Relaxed structures from a DFT study of interstitial F in amorphous Ga2O3

They can include metastable forms and reference structures, such as a clean host or a free molecule. Learned potentials proposed many of the starting structures, and made any amorphous part.

A periodic cell (FGa72O108, charge -1), relaxed in r2SCAN:
181
Lattice="12.9577 0 0 0 12.9577 0 0 0 12.9577" pbc="T T T"
Ga 9.038 2.077 0.138
O 11.651 12.38 0.231
O 1.546 5.31 0.297
O 8.003 7.253 0.283
O 10.338 9.04 0.295
O 4.757 10.981 0.381
Ga 8.021 11.933 0.367
Ga 3.925 2.14 0.686
O 2.299 2.951 0.729
O 10.531 3.065 0.73
O 0.047 7.773 0.694
Ga 0.467 11.972 0.676
O 2.799 8.018 0.779
O 5.692 8.361 0.791
O 8.009 3.437 0.879
Ga 6.229 3.859 0.876
O 9.109 0.513 0.981
Ga 9.553 4.705 0.95
O 11.386 5.541 0.961
Ga 1.33 8.719 1.586
O 1.042 10.466 1.622
O 6.148 5.529 1.654
O 9.16 11.101 1.709
O 6.805 12.218 1.843
Ga 1.61 4.302 1.939
Ga 4.275 8.303 1.867
Ga 10.553 12.506 1.905
O 5.261 2.494 1.988
Ga 12.321 6.654 2.048
Ga 8.026 7.128 2.108
Ga 10.332 9.613 2.135
Ga 5.217 11.31 2.134
Ga 11.412 3.001 2.322
O 0.762 12.819 2.277
O 9.053 5.619 2.429
O 0.299 3.038 2.484
O 11.59 10.971 2.548
O 11.386 1.175 2.74
O 8.99 8.541 2.837
O 0.83 5.892 2.857
O 4.317 9.849 2.897
O 4.499 12.827 2.948
O 11.67 8.124 2.956
O 4.118 6.963 3.112
Ga 5.75 1.247 3.224
O 2.957 4.457 3.204
Ga 0.533 1.368 3.263
Ga 0.376 11.203 3.308
Ga 8.049 12.094 3.265
Ga 5.665 5.985 3.372
O 1.864 8.406 3.383
O 10.811 3.89 3.725
O 7.101 7.079 3.714
Ga 2.372 6.495 3.754
O 9.768 12.464 3.799
O 7.442 0.955 3.857
O 2.267 1.51 4.022
O 6.98 10.932 4.136
O 2.144 11.381 4.106
Ga 9.41 4.899 4.171
Ga 2.936 9.715 4.155
Ga 3.336 3.051 4.331
Ga 3.2 12.877 4.267
Ga 10.89 0.718 4.536
O 7.949 3.831 4.564
Ga 8.772 8.002 4.631
O 4.843 1.964 4.732
Ga 11.836 8.655 4.687
O 12.726 0.498 4.818
O 5.279 4.91 4.803
O 12.927 10.15 4.837
Ga 8.242 2.056 5.127
O 9.728 6.451 5.128
O 10.16 9.315 5.104
O 2.612 6.619 5.556
O 9.922 1.671 5.745
O 3.591 9.551 5.841
O 4.185 12.577 5.809
O 2.879 3.815 5.908
Ga 6.566 4.093 5.885
O 7.748 8.706 5.946
Ga 7.32 10.711 5.863
Ga 3.973 5.463 6.114
O 11.994 7.651 6.193
Ga 5.525 0.992 6.347
O 12.774 2.832 6.328
O 6.909 2.316 6.401
Ga 0.42 1.027 6.54
O 10.237 4.317 6.603
Ga 11.019 6.034 6.618
Ga 0.465 10.496 6.611
O 4.833 7.121 6.734
Ga 4.425 10.981 6.703
O 6.735 12.576 6.7
Ga 10.158 9.903 6.833
O 8.863 11.206 6.786
Ga 6.279 8.208 6.893
O 1.184 12.136 6.898
O 1.362 8.95 7.043
O 5.954 10.063 6.952
Ga 3.177 8.111 7.083
Ga 11.002 2.631 7.238
O 7.355 5.09 7.204
O 12.812 5.584 7.185
O 4.869 4.277 7.338
O 2.077 1.492 7.365
O 11.696 10.832 7.365
Ga 3.346 2.955 7.513
Ga 0.473 7.324 7.45
O 11.832 0.822 7.581
Ga 0.509 3.957 7.639
O 4.613 1.567 7.896
Ga 9.035 4.692 8.086
Ga 7.962 12.332 8.061
Ga 2.447 12.795 8.123
O 2.228 6.863 8.188
O 9.834 8.885 8.302
O 3.741 11.504 8.317
O 10.222 6.191 8.384
O 9.503 2.834 8.494
O 2.169 4.096 8.464
Ga 11.279 12.307 8.451
O 6.926 7.928 8.619
Ga 6.141 4.725 8.688
O 12.226 3.24 8.847
O 4.191 8.75 8.753
O 9.561 12.956 8.856
O 12.58 7.947 9.032
Ga 8.246 9.081 9.243
O 7.689 10.845 9.305
O 7.099 0.539 9.476
Ga 2.719 5.641 9.502
Ga 10.738 7.601 9.492
Ga 5.472 1.518 9.578
O 7.867 4.912 9.562
O 4.807 5.882 9.605
Ga 5.385 7.665 9.676
O 1.615 12.755 9.741
Ga 9.332 1.618 9.832
O 1.864 10.004 9.78
Ga 3.749 10.236 9.773
O 5.609 3.345 9.901
O 11.889 11.779 10.147
Ga 0.984 8.403 10.22
Ga 12.47 2.543 10.493
O 4.195 0.643 10.584
Ga 0.7 11.246 10.567
O 9.227 8.385 10.653
Ga 7.405 11.984 10.717
O 11.014 1.404 10.841
O 1.93 6.935 10.834
O 5.163 10.985 10.792
O 2.941 4.424 10.945
O 1.195 2.095 11.235
Ga 8.143 4.324 11.232
O 11.503 7.041 11.249
Ga 2.355 0.638 11.283
O 8.531 2.455 11.32
Ga 4.817 4.508 11.304
O 6.211 8.07 11.252
F 3.784 9.035 11.437
O 0.028 9.521 11.435
O 12.679 4.1 11.548
Ga 10.892 12.587 11.523
O 9.116 12.17 11.592
O 6.64 5.037 12.02
O 9.642 5.029 12.046
Ga 11.495 5.381 12.044
Ga 1.596 3.775 12.084
O 1.353 12.111 12.087
Ga 4.837 12.44 12.078
Ga 5.572 9.637 12.238
O 6.659 12.827 12.179
O 4.41 6.082 12.402
Ga 11.848 8.476 12.387
Ga 8.666 8.76 12.366
O 7.488 10.213 12.408
Ga 2.669 6.607 12.52
O 5.019 3.168 12.588
Ga 6.151 6.779 12.741
O 3.48 0.515 12.95

A periodic cell (FGa72O108, charge -1), relaxed in HSE06:
181
Lattice="12.9577 0 0 0 12.9577 0 0 0 12.9577" pbc="T T T"
Ga 9.041 2.078 0.149
O 11.649 12.381 0.241
O 1.572 5.305 0.3
O 7.998 7.259 0.29
O 10.334 9.034 0.3
O 4.763 10.976 0.371
Ga 8.016 11.917 0.367
Ga 3.932 2.133 0.668
O 2.311 2.947 0.721
O 0.039 7.773 0.71
Ga 0.459 11.969 0.687
O 10.522 3.066 0.759
O 2.796 8.014 0.773
O 5.681 8.352 0.778
O 8.005 3.441 0.856
Ga 6.226 3.855 0.873
O 9.106 0.508 0.976
Ga 9.556 4.705 0.953
O 11.384 5.55 0.961
Ga 1.334 8.713 1.582
O 1.028 10.456 1.62
O 6.136 5.515 1.651
O 9.162 11.104 1.711
O 6.805 12.204 1.839
Ga 1.625 4.292 1.937
Ga 4.273 8.294 1.858
Ga 10.549 12.508 1.909
O 5.272 2.468 1.963
Ga 12.326 6.644 2.061
Ga 8.038 7.139 2.109
Ga 10.328 9.616 2.132
Ga 5.215 11.303 2.12
Ga 11.428 3.008 2.334
O 0.742 12.803 2.293
O 9.039 5.617 2.422
O 0.314 3.022 2.477
O 11.583 10.966 2.551
O 11.382 1.185 2.749
O 9.003 8.54 2.85
O 0.845 5.884 2.85
O 4.324 9.84 2.888
O 4.503 12.811 2.945
O 11.673 8.108 2.971
O 4.117 6.952 3.097
Ga 5.748 1.234 3.211
O 2.962 4.436 3.205
Ga 0.536 1.359 3.268
Ga 0.374 11.182 3.306
Ga 8.051 12.098 3.257
Ga 5.669 5.988 3.363
O 1.877 8.403 3.373
O 10.856 3.966 3.699
Ga 2.378 6.489 3.75
O 7.096 7.091 3.696
O 7.443 0.963 3.835
O 9.769 12.473 3.792
O 2.27 1.492 4.017
Ga 2.946 9.71 4.145
O 6.994 10.947 4.141
O 2.148 11.369 4.098
Ga 9.423 4.915 4.162
Ga 3.331 3.032 4.329
Ga 3.205 12.864 4.261
Ga 10.891 0.717 4.536
O 7.976 3.838 4.566
Ga 8.763 8.007 4.642
O 4.838 1.945 4.712
Ga 11.827 8.649 4.694
O 12.721 0.525 4.83
O 5.305 4.924 4.805
O 12.918 10.146 4.84
Ga 8.238 2.057 5.108
O 9.713 6.457 5.136
O 10.158 9.305 5.13
O 2.628 6.605 5.547
O 9.923 1.691 5.719
O 3.575 9.547 5.838
O 4.186 12.57 5.803
O 2.902 3.805 5.902
Ga 6.59 4.105 5.878
O 7.724 8.721 5.936
Ga 7.313 10.73 5.866
Ga 3.992 5.46 6.107
O 12.005 7.631 6.185
Ga 5.522 0.995 6.336
O 6.901 2.323 6.367
O 12.774 2.841 6.354
Ga 0.411 1.036 6.553
O 10.244 4.327 6.614
Ga 11.018 6.039 6.627
Ga 0.45 10.494 6.614
O 4.834 7.135 6.724
Ga 4.398 10.978 6.701
O 6.749 12.598 6.69
Ga 10.146 9.912 6.846
O 8.852 11.211 6.8
Ga 6.264 8.236 6.899
O 5.94 10.087 6.941
O 1.16 12.136 6.905
O 1.351 8.952 7.05
Ga 3.171 8.101 7.076
Ga 11.004 2.64 7.23
O 7.36 5.075 7.217
O 12.803 5.59 7.217
O 4.868 4.289 7.341
O 2.071 1.484 7.376
O 11.683 10.838 7.374
Ga 3.343 2.957 7.508
Ga 0.465 7.328 7.465
O 11.816 0.824 7.578
Ga 0.502 3.966 7.663
O 4.618 1.582 7.88
Ga 9.039 4.696 8.092
Ga 7.954 12.346 8.064
Ga 2.419 12.785 8.13
O 2.224 6.865 8.185
O 9.824 8.894 8.312
O 3.707 11.491 8.308
O 10.213 6.202 8.386
O 9.524 2.84 8.492
O 2.174 4.102 8.457
Ga 11.273 12.313 8.458
O 6.916 7.961 8.62
Ga 6.139 4.719 8.69
O 4.188 8.746 8.745
O 9.555 0.01 8.875
O 12.238 3.232 8.867
O 12.57 7.949 9.043
Ga 8.24 9.098 9.255
O 7.69 10.863 9.319
O 7.078 0.54 9.464
Ga 2.725 5.646 9.495
Ga 10.727 7.606 9.497
Ga 5.458 1.52 9.567
O 7.869 4.884 9.565
O 4.811 5.889 9.6
Ga 5.382 7.671 9.679
Ga 9.389 1.643 9.837
O 1.853 9.996 9.808
Ga 3.73 10.222 9.766
O 1.611 12.744 9.756
O 5.597 3.344 9.897
Ga 0.97 8.399 10.234
O 11.889 11.784 10.152
Ga 12.491 2.548 10.509
O 4.19 0.641 10.572
Ga 0.695 11.242 10.584
O 9.225 8.394 10.655
Ga 7.452 12.036 10.707
O 1.919 6.931 10.833
O 5.118 10.964 10.794
O 11.041 1.403 10.85
O 2.942 4.434 10.938
O 1.213 2.101 11.235
Ga 8.146 4.318 11.241
O 6.22 8.068 11.248
Ga 2.356 0.634 11.285
O 8.561 2.451 11.32
Ga 4.818 4.511 11.299
O 11.494 7.037 11.255
F 3.793 8.985 11.422
O 0.01 9.514 11.443
Ga 10.902 12.587 11.532
O 12.685 4.099 11.567
O 9.13 12.17 11.602
O 6.642 5.038 12.013
Ga 1.61 3.781 12.085
O 9.648 5.018 12.052
Ga 11.496 5.38 12.051
O 1.334 12.121 12.097
Ga 4.839 12.423 12.055
Ga 5.575 9.632 12.229
O 6.659 12.804 12.169
O 4.416 6.082 12.388
Ga 11.842 8.464 12.399
Ga 8.663 8.757 12.368
O 7.491 10.203 12.423
Ga 2.678 6.608 12.509
O 5.017 3.178 12.584
Ga 6.153 6.777 12.733
O 3.493 0.511 12.929
